Relaxed structures from a DFT study of Ir(CH3C(O)CHC(CH2)O)(acac)2 adsorbed on Al/Ir-terminated IrAl(110)

They can include metastable forms and reference structures, such as a clean host or a free molecule. Learned potentials proposed many of the starting structures, and made any amorphous part.

A slab (Al56C15H20Ir57O6), relaxed in rev-vdW-DF2 with the first 56 atoms held:
154
Lattice="14.7277 0 0 -4.9092 12.1497 0 0 0 25" pbc="T T F"
Al 3.682 0 6
Al 11.046 0 6
Ir 1.227 0.868 6
Ir 8.591 0.868 6
Al 6.137 1.736 6
Al 13.5 1.736 6
Ir 3.682 2.603 6
Ir 11.046 2.603 6
Al 1.227 3.471 6
Al 8.591 3.471 6
Ir -1.227 4.339 6
Ir 6.137 4.339 6
Al 3.682 5.207 6
Al 11.046 5.207 6
Ir 1.227 6.075 6
Ir 8.591 6.075 6
Al -1.227 6.943 6
Al 6.137 6.943 6
Ir 3.682 7.811 6
Ir 11.046 7.811 6
Al 1.227 8.678 6
Al 8.591 8.678 6
Ir -1.227 9.546 6
Ir 6.137 9.546 6
Al -3.682 10.414 6
Al 3.682 10.414 6
Ir 1.227 11.282 6
Ir 8.591 11.282 6
Al 0 0 8.126
Al 7.364 0 8.126
Ir 4.909 0.868 8.126
Ir 12.273 0.868 8.126
Al 2.455 1.736 8.126
Al 9.819 1.736 8.126
Ir 0 2.603 8.126
Ir 7.364 2.603 8.126
Al 4.909 3.471 8.126
Al 12.273 3.471 8.126
Ir 2.455 4.339 8.126
Ir 9.819 4.339 8.126
Al 0 5.207 8.126
Al 7.364 5.207 8.126
Ir -2.455 6.075 8.126
Ir 4.909 6.075 8.126
Al 2.455 6.943 8.126
Al 9.819 6.943 8.126
Ir 0 7.811 8.126
Ir 7.364 7.811 8.126
Al -2.455 8.678 8.126
Al 4.909 8.678 8.126
Ir 2.455 9.546 8.126
Ir 9.819 9.546 8.126
Al 0 10.414 8.126
Al 7.364 10.414 8.126
Ir -2.455 11.282 8.126
Ir 4.909 11.282 8.126
Al 11.055 0.007 10.239
Ir 1.261 0.84 10.235
Ir 8.606 0.856 10.183
Al 6.16 1.754 10.219
Ir 3.681 2.608 10.242
Ir 11.048 2.611 10.184
Al 8.604 3.495 10.242
Ir -1.221 4.34 10.197
Ir 1.243 6.042 10.202
Ir 8.575 6.08 10.206
Al -1.226 6.922 10.247
Ir 3.67 7.832 10.206
Ir 11.023 7.821 10.203
Ir 6.133 9.549 10.196
Ir -1.255 9.568 10.203
Ir 8.595 11.245 10.203
Ir 1.234 11.269 10.188
Al 13.507 1.742 10.25
Al 1.241 3.467 10.288
Ir 6.118 4.379 10.269
Al 3.677 5.204 10.311
Al 11.051 5.208 10.252
Al 6.13 6.945 10.275
Al 1.215 8.674 10.276
Al 8.589 8.674 10.274
Al -3.702 10.401 10.267
Al 3.676 10.422 10.297
Al -1.243 12.145 10.286
Ir 5.016 0.811 12.224
Ir 7.445 2.593 12.205
Ir 12.258 0.887 12.252
Ir 0.008 2.61 12.266
Ir 9.839 4.356 12.266
Ir 12.262 6.065 12.271
Ir -0.052 7.789 12.257
Ir 7.369 7.818 12.259
Ir 4.965 11.327 12.271
Al 14.652 0.043 12.363
Ir 2.498 4.392 12.429
Ir 4.788 6.254 12.405
Al 9.81 6.914 12.449
Al 2.369 6.997 12.409
Al -2.44 8.612 12.356
Al 4.875 8.773 12.424
Ir 2.39 9.56 12.422
Ir 9.791 9.599 12.361
Al -0.036 10.401 12.383
Ir -2.541 11.236 12.393
Al 7.459 0.023 12.488
Al 9.869 1.776 12.486
Al 5.003 3.407 12.465
Al 12.282 3.48 12.518
Al -0.006 5.198 12.527
Al 7.359 10.44 12.507
Al 2.481 1.775 12.625
Al 7.413 5.175 12.748
O 4.578 3.288 14.283
C 3.538 4.268 14.39
O 6.679 5.075 14.416
C -2.956 12.113 14.384
O 2.766 1.107 14.475
C 4.235 5.603 14.461
C 5.636 5.933 14.53
O 10.392 9.305 14.488
C -2.392 10.767 14.521
C 2.013 9.724 14.619
H 0.24 1.246 14.813
Ir 4.825 1.301 14.762
H 6.886 7.681 14.815
H 3.595 6.368 14.917
H 1.179 9.062 14.882
H -1.387 10.728 14.95
C 1.726 11.127 14.976
O 0.471 11.498 15.041
H 9.701 11.652 14.994
C 0.656 0.274 15.12
H 2.944 9.377 15.086
C -3.29 9.722 15.052
H 3.806 11.539 15.227
C 2.819 12.005 15.181
O 6.611 1.955 15.277
C 6.011 7.192 15.286
H 5.188 7.919 15.35
C 7.664 1.228 15.451
H 2.068 3.1 15.483
H 8.867 2.996 15.551
C 2.631 4.033 15.584
H 9.797 1.46 15.685
H 1.92 4.865 15.684
C 8.864 1.974 15.954
H 0.909 0.342 16.194
H -1.973 8.528 16.205
H 6.311 6.892 16.306
C -2.908 9.098 16.36
H 3.249 3.979 16.501
H 11.037 8.414 16.707
H 8.817 2.04 17.054
H -2.691 9.867 17.117

A slab (Al56C15H20Ir57O6), relaxed in rev-vdW-DF2 with the first 56 atoms held:
154
Lattice="14.7277 0 0 -4.9092 12.1497 0 0 0 25" pbc="T T F"
Al 3.682 0 6
Al 11.046 0 6
Ir 1.227 0.868 6
Ir 8.591 0.868 6
Al 6.137 1.736 6
Al 13.5 1.736 6
Ir 3.682 2.603 6
Ir 11.046 2.603 6
Al 1.227 3.471 6
Al 8.591 3.471 6
Ir -1.227 4.339 6
Ir 6.137 4.339 6
Al 3.682 5.207 6
Al 11.046 5.207 6
Ir 1.227 6.075 6
Ir 8.591 6.075 6
Al -1.227 6.943 6
Al 6.137 6.943 6
Ir 3.682 7.811 6
Ir 11.046 7.811 6
Al 1.227 8.678 6
Al 8.591 8.678 6
Ir -1.227 9.546 6
Ir 6.137 9.546 6
Al -3.682 10.414 6
Al 3.682 10.414 6
Ir 1.227 11.282 6
Ir 8.591 11.282 6
Al 0 0 8.126
Al 7.364 0 8.126
Ir 4.909 0.868 8.126
Ir 12.273 0.868 8.126
Al 2.455 1.736 8.126
Al 9.819 1.736 8.126
Ir 0 2.603 8.126
Ir 7.364 2.603 8.126
Al 4.909 3.471 8.126
Al 12.273 3.471 8.126
Ir 2.455 4.339 8.126
Ir 9.819 4.339 8.126
Al 0 5.207 8.126
Al 7.364 5.207 8.126
Ir -2.455 6.075 8.126
Ir 4.909 6.075 8.126
Al 2.455 6.943 8.126
Al 9.819 6.943 8.126
Ir 0 7.811 8.126
Ir 7.364 7.811 8.126
Al -2.455 8.678 8.126
Al 4.909 8.678 8.126
Ir 2.455 9.546 8.126
Ir 9.819 9.546 8.126
Al 0 10.414 8.126
Al 7.364 10.414 8.126
Ir -2.455 11.282 8.126
Ir 4.909 11.282 8.126
Al 3.678 -0.001 10.234
Ir 1.232 0.869 10.181
Ir 8.569 0.912 10.215
Ir 11.035 2.639 10.207
Ir -1.221 4.326 10.195
Ir 1.238 6.032 10.225
Al -1.217 6.948 10.228
Ir 3.683 7.809 10.177
Ir 11.035 7.801 10.202
Ir -1.235 9.546 10.179
Ir 6.149 9.534 10.19
Al 3.681 10.426 10.247
Ir 1.229 11.285 10.182
Ir 8.599 11.277 10.195
Al 11.049 -0.001 10.252
Al 6.132 1.727 10.289
Al 13.516 1.722 10.254
Ir 3.66 2.651 10.254
Al 1.208 3.451 10.272
Al 8.615 3.489 10.345
Ir 6.147 4.327 10.255
Al 3.688 5.215 10.25
Al 11.053 5.212 10.27
Ir 8.61 6.05 10.293
Al 6.134 6.959 10.262
Al 1.216 8.686 10.254
Al 8.591 8.679 10.264
Al -3.685 10.426 10.251
Ir 12.334 0.83 12.249
Ir -2.391 6.101 12.226
Ir 9.852 9.543 12.239
Ir 4.865 0.8 12.251
Ir 0.035 2.546 12.289
Ir 4.767 6.176 12.301
Ir -0.041 7.821 12.257
Ir 7.315 7.877 12.306
Ir 2.434 9.581 12.258
Ir -2.449 11.274 12.254
Ir 4.897 11.277 12.259
Al 9.916 1.648 12.415
Ir 7.415 2.53 12.446
Al 4.945 3.37 12.444
Ir 2.46 4.489 12.373
Al 7.196 5.312 12.367
Al 2.355 7.054 12.397
Al 4.884 8.739 12.448
Al 2.409 1.649 12.451
Al 12.385 3.412 12.45
Ir 10.039 4.233 12.496
Al 0.003 5.188 12.492
Al -2.443 8.703 12.499
Al -0.022 10.385 12.542
Al 7.345 10.431 12.493
Al 2.436 12.12 12.489
Al 9.85 7.01 12.571
Al -4.9 12.127 12.875
O 3.694 3.517 13.936
O 7.232 5.047 14.207
C 7.963 3.894 14.407
C 3.307 4.768 14.4
C 4.509 5.668 14.44
O 9.615 6.551 14.412
C 10.156 5.243 14.488
O 9.451 11.382 14.541
C 9.393 4.032 14.573
C 7.25 2.689 14.657
H 5.38 5.062 14.704
H 12.155 6.01 14.838
Ir 7.658 6.984 14.822
H 6.215 2.784 14.994
H 7.803 1.878 15.136
H 9.881 3.2 15.089
C 4.625 6.958 15.084
H 2.528 7.562 15.062
H 11.928 4.305 15.326
C 11.444 5.291 15.277
O 8.232 8.864 15.302
H 1.626 3.843 15.358
O 5.768 7.496 15.351
C 2.323 4.67 15.543
H 1.969 0.139 15.569
C 3.456 7.733 15.626
H 3.676 8.809 15.617
H 1.743 5.593 15.663
C 9.899 11.329 15.754
H 0.628 1.243 15.905
C 1.044 0.255 16.163
H 11.208 5.628 16.303
C 8.825 9.125 16.414
H 2.874 4.481 16.483
C 9.553 10.313 16.65
H 3.281 7.42 16.67
H 1.291 0.219 17.23
H 9.413 7.234 17.23
C 8.771 8.087 17.506
H 7.741 7.71 17.606
H 9.976 10.405 17.65
H 9.113 8.48 18.471

A slab (Al56C15H20Ir57O6), relaxed in rev-vdW-DF2 with the first 56 atoms held:
154
Lattice="14.7277 0 0 -4.9092 12.1497 0 0 0 25" pbc="T T F"
Al 3.682 0 6
Al 11.046 0 6
Ir 1.227 0.868 6
Ir 8.591 0.868 6
Al 6.137 1.736 6
Al 13.5 1.736 6
Ir 3.682 2.603 6
Ir 11.046 2.603 6
Al 1.227 3.471 6
Al 8.591 3.471 6
Ir -1.227 4.339 6
Ir 6.137 4.339 6
Al 3.682 5.207 6
Al 11.046 5.207 6
Ir 1.227 6.075 6
Ir 8.591 6.075 6
Al -1.227 6.943 6
Al 6.137 6.943 6
Ir 3.682 7.811 6
Ir 11.046 7.811 6
Al 1.227 8.678 6
Al 8.591 8.678 6
Ir -1.227 9.546 6
Ir 6.137 9.546 6
Al -3.682 10.414 6
Al 3.682 10.414 6
Ir 1.227 11.282 6
Ir 8.591 11.282 6
Al 0 0 8.126
Al 7.364 0 8.126
Ir 4.909 0.868 8.126
Ir 12.273 0.868 8.126
Al 2.455 1.736 8.126
Al 9.819 1.736 8.126
Ir 0 2.603 8.126
Ir 7.364 2.603 8.126
Al 4.909 3.471 8.126
Al 12.273 3.471 8.126
Ir 2.455 4.339 8.126
Ir 9.819 4.339 8.126
Al 0 5.207 8.126
Al 7.364 5.207 8.126
Ir -2.455 6.075 8.126
Ir 4.909 6.075 8.126
Al 2.455 6.943 8.126
Al 9.819 6.943 8.126
Ir 0 7.811 8.126
Ir 7.364 7.811 8.126
Al -2.455 8.678 8.126
Al 4.909 8.678 8.126
Ir 2.455 9.546 8.126
Ir 9.819 9.546 8.126
Al 0 10.414 8.126
Al 7.364 10.414 8.126
Ir -2.455 11.282 8.126
Ir 4.909 11.282 8.126
Ir 1.213 0.892 10.184
Ir 8.567 0.918 10.247
Ir 3.678 2.605 10.191
Ir 11.039 2.603 10.248
Ir 6.15 4.308 10.223
Al 3.682 5.216 10.24
Ir 1.211 6.086 10.216
Ir 8.603 6.056 10.186
Ir 3.68 7.817 10.187
Ir 11.051 7.797 10.2
Ir -1.204 9.53 10.189
Ir 6.142 9.544 10.19
Al 3.69 10.421 10.234
Ir 1.22 11.291 10.187
Ir 8.569 11.298 10.188
Al -1.244 12.145 10.236
Al 11.029 0 10.274
Al 6.118 1.738 10.293
Al 13.484 1.735 10.288
Al 1.239 3.478 10.281
Al 8.575 3.461 10.309
Ir -1.208 4.333 10.255
Al 11.056 5.209 10.275
Al 6.137 6.947 10.261
Al -1.207 6.951 10.279
Al 1.24 8.692 10.265
Al 8.593 8.677 10.253
Al -3.679 10.413 10.26
Ir 2.498 9.573 12.249
Ir 4.836 0.844 12.269
Ir 2.474 4.394 12.266
Ir 9.769 4.395 12.299
Ir 4.892 6.071 12.263
Ir -2.477 6.218 12.264
Ir 7.361 7.839 12.267
Ir -0.002 7.926 12.341
Ir 9.8 9.544 12.266
Ir -2.447 11.316 12.26
Ir 4.886 11.264 12.253
Ir 12.325 0.842 12.374
Ir -0.034 2.538 12.353
Al 4.857 3.47 12.421
Al 7.339 5.277 12.396
Al 2.455 6.977 12.434
Al -4.87 12.093 12.414
Al 2.409 12.125 12.378
Al 2.42 1.761 12.47
Ir 7.301 2.588 12.467
Al 12.255 3.532 12.478
Al 0.057 5.147 12.545
Al 9.793 6.972 12.5
Al 4.919 8.667 12.508
Al -2.469 8.779 12.484
Al -0.001 10.44 12.494
Al 7.348 10.425 12.51
Al 9.85 1.671 12.623
O -1.024 5.526 14.029
O 12.054 3.059 14.273
C 12.625 1.74 14.363
C -0.6 1.956 14.42
C 7.969 1.865 14.463
O 9.372 1.987 14.503
C 0.275 7.465 14.477
H -0.116 0.984 14.648
C 7.083 2.998 14.676
H 1.201 6.896 14.687
Ir 10.243 3.799 14.809
C -0.887 6.623 14.789
H 3.213 11.862 14.822
H 6.068 2.685 14.945
O 11.312 5.474 15.041
H 6.492 0.404 15.129
H 1.848 3.738 15.142
H 5.528 5.274 15.066
H 0.302 8.383 15.077
C 7.573 0.593 15.194
C 7.415 4.27 15.27
H 11.019 0.696 15.421
H 1.898 1.982 15.394
O 8.605 4.711 15.425
C 12.08 0.941 15.533
C -0.092 2.888 15.501
H 12.646 0.004 15.627
C 1.41 2.911 15.727
C 6.309 5.109 15.832
C -1.77 6.872 15.836
C 11.785 6.112 16.044
O -0.825 3.555 16.221
H 6.697 6.08 16.16
H 7.853 0.725 16.254
H 12.223 1.536 16.455
H -1.501 7.643 16.557
H 5.832 4.591 16.681
H 1.608 3.089 16.792
H 10.026 6.079 17.273
C 11.118 6.022 17.381
H 11.365 5.041 17.821
H 11.474 6.802 18.065

A slab (Al56C15H20Ir57O6), relaxed in rev-vdW-DF2 with the first 56 atoms held:
154
Lattice="14.7277 0 0 -4.9092 12.1497 0 0 0 25" pbc="T T F"
Al 3.682 0 6
Al 11.046 0 6
Ir 1.227 0.868 6
Ir 8.591 0.868 6
Al 6.137 1.736 6
Al 13.5 1.736 6
Ir 3.682 2.603 6
Ir 11.046 2.603 6
Al 1.227 3.471 6
Al 8.591 3.471 6
Ir -1.227 4.339 6
Ir 6.137 4.339 6
Al 3.682 5.207 6
Al 11.046 5.207 6
Ir 1.227 6.075 6
Ir 8.591 6.075 6
Al -1.227 6.943 6
Al 6.137 6.943 6
Ir 3.682 7.811 6
Ir 11.046 7.811 6
Al 1.227 8.678 6
Al 8.591 8.678 6
Ir -1.227 9.546 6
Ir 6.137 9.546 6
Al -3.682 10.414 6
Al 3.682 10.414 6
Ir 1.227 11.282 6
Ir 8.591 11.282 6
Al 0 0 8.126
Al 7.364 0 8.126
Ir 4.909 0.868 8.126
Ir 12.273 0.868 8.126
Al 2.455 1.736 8.126
Al 9.819 1.736 8.126
Ir 0 2.603 8.126
Ir 7.364 2.603 8.126
Al 4.909 3.471 8.126
Al 12.273 3.471 8.126
Ir 2.455 4.339 8.126
Ir 9.819 4.339 8.126
Al 0 5.207 8.126
Al 7.364 5.207 8.126
Ir -2.455 6.075 8.126
Ir 4.909 6.075 8.126
Al 2.455 6.943 8.126
Al 9.819 6.943 8.126
Ir 0 7.811 8.126
Ir 7.364 7.811 8.126
Al -2.455 8.678 8.126
Al 4.909 8.678 8.126
Ir 2.455 9.546 8.126
Ir 9.819 9.546 8.126
Al 0 10.414 8.126
Al 7.364 10.414 8.126
Ir -2.455 11.282 8.126
Ir 4.909 11.282 8.126
Ir 1.206 0.887 10.224
Ir 8.586 0.905 10.21
Ir 3.668 2.625 10.212
Ir 11.046 2.609 10.186
Ir -1.217 4.316 10.201
Ir 6.161 4.317 10.222
Al 11.048 5.207 10.246
Ir 1.222 6.067 10.214
Ir 8.595 6.071 10.19
Al 6.139 6.956 10.246
Ir 3.671 7.836 10.206
Ir 11.041 7.801 10.189
Ir -1.202 9.519 10.223
Ir 6.132 9.548 10.193
Al -3.707 10.397 10.236
Ir 1.223 11.286 10.204
Ir 8.594 11.284 10.195
Al -1.228 12.134 10.234
Al 6.14 12.143 10.232
Al 13.498 1.721 10.286
Al 6.166 1.759 10.255
Al 1.222 3.469 10.299
Al 8.6 3.479 10.309
Al 3.689 5.22 10.283
Al -1.245 6.932 10.28
Al 1.217 8.687 10.281
Al 8.583 8.679 10.259
Al 3.678 10.412 10.294
Ir 12.248 0.82 12.247
Ir 4.951 0.874 12.227
Ir -2.511 11.242 12.186
Ir 9.859 4.38 12.284
Ir 4.969 6.101 12.264
Ir 12.219 6.06 12.28
Ir 7.358 7.816 12.27
Ir 2.455 9.409 12.317
Ir 9.797 9.528 12.266
Ir 4.948 11.327 12.263
Al 2.501 12.114 12.337
Al 2.475 1.628 12.407
Al 9.856 1.774 12.434
Ir 7.363 2.617 12.443
Ir -0.065 2.674 12.361
Al 4.892 3.512 12.398
Ir 2.434 4.339 12.394
Al 7.414 5.24 12.439
Al -0.054 5.284 12.424
Al 2.503 6.868 12.417
Ir 0.053 7.832 12.395
Al -2.473 8.629 12.444
Al 12.243 3.458 12.475
Al 9.793 6.966 12.548
Al 4.925 8.718 12.507
Al 7.371 10.391 12.532
Al 9.784 12.088 12.767
Al -0.075 10.609 12.851
O 1.149 9.834 14.053
O 2.492 1.622 14.369
C 0.43 8.637 14.421
C 1.79 2.772 14.5
O -1.054 11.186 14.457
O -0.005 0.25 14.644
C 0.333 2.641 14.6
C 2.398 4.065 14.606
Ir 4.456 1.037 14.818
C 7.456 2.301 14.784
H 2.291 7.558 14.839
H 9.342 0.228 14.958
C -0.358 1.441 14.981
H 8.446 2.719 14.987
C 6.388 3.23 15.011
H -0.123 3.543 15.02
H 3.416 4.081 14.991
O 5.127 2.903 15.086
H 1.748 4.822 15.054
H 5.972 5.35 15.088
C 7.321 0.924 15.214
C -0.812 8.963 15.183
O 6.207 0.301 15.318
H 7.711 4.929 15.252
C 1.314 7.76 15.306
C -1.41 10.176 15.315
H 12.354 0.912 15.436
C 6.686 4.618 15.497
H 0.817 6.806 15.524
H -3.433 10.793 15.647
C 8.525 0.181 15.702
C 13.151 1.55 15.848
H -1.227 8.133 15.76
H 3.36 11.279 15.88
H 12.793 2.582 15.955
C -2.548 10.482 16.228
H 1.501 8.287 16.26
H 8.893 0.641 16.635
H 6.576 4.615 16.597
H 13.412 1.154 16.845
H -2.803 9.612 16.846
H -2.286 11.324 16.891

A slab (Al56C15H20Ir57O6), relaxed in rev-vdW-DF2 with the first 56 atoms held:
154
Lattice="14.7277 0 0 -4.9092 12.1497 0 0 0 25" pbc="T T F"
Al 3.682 0 6
Al 11.046 0 6
Ir 1.227 0.868 6
Ir 8.591 0.868 6
Al 6.137 1.736 6
Al 13.5 1.736 6
Ir 3.682 2.603 6
Ir 11.046 2.603 6
Al 1.227 3.471 6
Al 8.591 3.471 6
Ir -1.227 4.339 6
Ir 6.137 4.339 6
Al 3.682 5.207 6
Al 11.046 5.207 6
Ir 1.227 6.075 6
Ir 8.591 6.075 6
Al -1.227 6.943 6
Al 6.137 6.943 6
Ir 3.682 7.811 6
Ir 11.046 7.811 6
Al 1.227 8.678 6
Al 8.591 8.678 6
Ir -1.227 9.546 6
Ir 6.137 9.546 6
Al -3.682 10.414 6
Al 3.682 10.414 6
Ir 1.227 11.282 6
Ir 8.591 11.282 6
Al 0 0 8.126
Al 7.364 0 8.126
Ir 4.909 0.868 8.126
Ir 12.273 0.868 8.126
Al 2.455 1.736 8.126
Al 9.819 1.736 8.126
Ir 0 2.603 8.126
Ir 7.364 2.603 8.126
Al 4.909 3.471 8.126
Al 12.273 3.471 8.126
Ir 2.455 4.339 8.126
Ir 9.819 4.339 8.126
Al 0 5.207 8.126
Al 7.364 5.207 8.126
Ir -2.455 6.075 8.126
Ir 4.909 6.075 8.126
Al 2.455 6.943 8.126
Al 9.819 6.943 8.126
Ir 0 7.811 8.126
Ir 7.364 7.811 8.126
Al -2.455 8.678 8.126
Al 4.909 8.678 8.126
Ir 2.455 9.546 8.126
Ir 9.819 9.546 8.126
Al 0 10.414 8.126
Al 7.364 10.414 8.126
Ir -2.455 11.282 8.126
Ir 4.909 11.282 8.126
Ir 8.609 0.827 10.216
Al 6.136 1.751 10.242
Ir 3.672 2.598 10.194
Ir 11.049 2.573 10.175
Al 8.578 3.463 10.248
Ir 6.14 4.341 10.188
Ir -1.241 4.379 10.219
Al 3.696 5.2 10.243
Ir 1.239 6.067 10.197
Ir 8.599 6.071 10.192
Al 6.142 6.937 10.236
Ir 3.679 7.811 10.18
Ir 11.044 7.8 10.203
Al 1.23 8.686 10.222
Ir -1.241 9.577 10.173
Ir 1.222 11.288 10.183
Al 3.673 0.024 10.27
Ir 1.223 0.879 10.282
Al 13.508 1.746 10.277
Al 1.226 3.467 10.303
Al 11.029 5.204 10.264
Al -1.222 6.945 10.276
Al 8.589 8.679 10.288
Ir 6.122 9.582 10.251
Al -3.692 10.422 10.287
Al 3.671 10.411 10.283
Ir 8.59 11.279 10.252
Al 6.123 12.126 10.308
Ir 4.912 0.914 12.241
Ir 0.048 7.868 12.222
Ir 12.221 0.89 12.306
Ir 7.353 2.588 12.264
Ir -0.054 2.66 12.348
Al 12.213 3.463 12.311
Ir 2.547 4.317 12.269
Ir 9.772 4.316 12.254
Ir 4.938 6.06 12.252
Ir 7.34 7.765 12.257
Ir 2.424 9.514 12.261
Al 7.313 0.001 12.414
Al 9.782 1.764 12.411
Ir 12.218 6.083 12.364
Al -2.393 8.616 12.38
Al 4.876 8.625 12.378
Ir 9.922 9.541 12.385
Al 0.054 10.425 12.45
Ir -2.352 11.166 12.372
Al -0.006 0.105 12.504
Al 4.952 3.479 12.544
Al 7.348 5.17 12.543
Al 0.2 5.295 12.492
Al 2.53 6.944 12.484
Al 9.79 6.953 12.471
Ir 4.85 11.254 12.457
Al 7.419 10.332 12.595
Al 2.403 1.757 12.888
C -1.268 3.567 14.305
O -0.041 5.594 14.313
O 9.639 11.762 14.29
H 12.431 3.16 14.424
C -1.246 5.055 14.381
C 5.528 10.521 14.432
C 10.221 10.461 14.36
O 6.931 10.646 14.449
C -3.023 10.709 14.443
O 2.187 1.045 14.569
C 12.32 5.856 14.586
C -2.271 11.927 14.623
C 4.65 11.657 14.667
Ir 12.731 0.291 14.847
H 5.686 8.368 14.807
H -2.488 9.838 14.842
H 11.42 5.348 14.945
H 3.634 11.344 14.933
H 4.684 0.382 14.985
H -2.212 6.829 15.043
H 8.015 1.779 15.095
H 4.062 9.064 15.133
C -0.438 2.832 15.241
C 5.144 9.254 15.179
C 9.896 0.763 15.296
H 1.454 3.872 15.264
H -0.53 10.795 15.336
H 8.654 9.387 15.427
C -0.96 11.807 15.371
O 11.087 1.189 15.482
C 9.712 9.648 15.539
H 10.291 8.718 15.626
O 13.913 1.686 15.656
C 8.788 1.593 15.865
C 0.743 3.415 15.962
H 9.176 2.555 16.221
H 5.44 9.394 16.234
H -1.168 12.066 16.425
H 1.231 2.616 16.529
H 9.843 10.234 16.47
H 0.401 4.212 16.642
H 8.303 1.058 16.699
